Relaxed surfaces of FePt2SbO8 (Imm2)

Miller indices refer to the conventional cell with roughly a = 6.5 Å, b = 6.5 Å, c = 6.3 Å. A slab's termination, or an adsorbate's site, needn't be the most stable one. Unless it was free, the lattice is the bulk crystal's, which may come from another functional.

A (100) slab (8 Fe, 64 O, 16 Pt and 8 Sb atoms), relaxed in r2SCAN+U:
96
Lattice="6.2727 0 0 0 12.9054 0 0 0 26.5655" pbc="T T F"
O 3.059 3.212 7.045
O 3.059 9.665 7.045
O 0.01 3.204 7.095
O 0.01 9.656 7.095
O 4.717 1.191 8.209
Sb 4.672 3.203 8.197
O 4.713 5.219 8.226
O 4.717 7.644 8.209
Sb 4.672 9.656 8.197
O 4.713 11.671 8.226
O 1.525 1.216 8.293
Pt 1.573 3.198 8.332
O 1.517 5.181 8.305
Pt 3.108 6.428 8.313
O 1.525 7.669 8.293
Pt 1.573 9.65 8.332
O 1.517 11.634 8.305
Pt 3.108 12.88 8.313
Fe 6.239 6.434 8.516
Fe 6.239 12.887 8.516
O 3.192 3.196 9.562
O 6.218 3.199 9.603
O 3.192 9.648 9.562
O 6.218 9.651 9.603
O 0.009 0.003 10.433
O 0.009 6.456 10.433
O 3.14 0.016 10.478
O 3.14 6.468 10.478
Fe 3.156 3.217 11.549
Fe 3.156 9.669 11.549
O 1.588 1.967 11.614
Pt 0.002 3.22 11.602
O 1.59 4.474 11.584
O 4.699 4.458 11.645
O 1.588 8.42 11.614
Pt 0.002 9.673 11.602
O 1.59 10.926 11.584
O 4.699 10.911 11.645
O 4.701 1.983 11.681
Sb 1.566 6.446 11.709
Pt 4.745 6.446 11.698
O 4.701 8.435 11.681
Sb 1.566 12.898 11.709
Pt 4.745 12.899 11.698
O 0.033 6.434 12.951
O 3.149 6.435 12.955
O 0.033 12.887 12.951
O 3.149 12.888 12.955
O 0.012 3.244 13.611
O 3.169 3.245 13.614
O 0.012 9.696 13.611
O 3.169 9.697 13.614
O 1.565 1.244 14.884
Pt 1.609 3.233 14.867
Sb 4.702 3.233 14.856
O 1.563 5.221 14.921
O 1.565 7.696 14.884
Pt 1.609 9.686 14.867
Sb 4.702 9.686 14.856
O 1.563 11.673 14.921
Fe 0.02 0.01 15.017
Pt 3.139 0.006 14.964
O 4.724 1.259 14.951
O 4.727 5.205 14.981
Fe 0.02 6.462 15.017
Pt 3.139 6.459 14.964
O 4.724 7.712 14.951
O 4.727 11.658 14.981
O 0.004 3.211 16.087
O 3.145 3.223 16.133
O 0.004 9.663 16.087
O 3.145 9.676 16.133
O 0.056 0.031 17.003
O 3.082 0.028 16.962
O 0.056 6.483 17.003
O 3.082 6.48 16.962
Fe 3.103 3.245 18.049
Fe 3.103 9.697 18.049
Pt 4.71 0.029 18.233
Pt 4.71 6.481 18.233
O 4.662 2.01 18.273
Pt 6.244 3.251 18.252
O 1.577 4.46 18.34
O 4.653 4.498 18.261
O 4.662 8.463 18.273
Pt 6.244 9.704 18.252
O 1.577 10.913 18.34
O 4.653 10.95 18.261
Sb 1.535 0.023 18.369
O 1.581 2.035 18.356
Sb 1.535 6.476 18.369
O 1.581 8.488 18.356
O 3.146 0.023 19.471
O 6.196 0.014 19.52
O 3.146 6.475 19.471
O 6.196 6.467 19.52
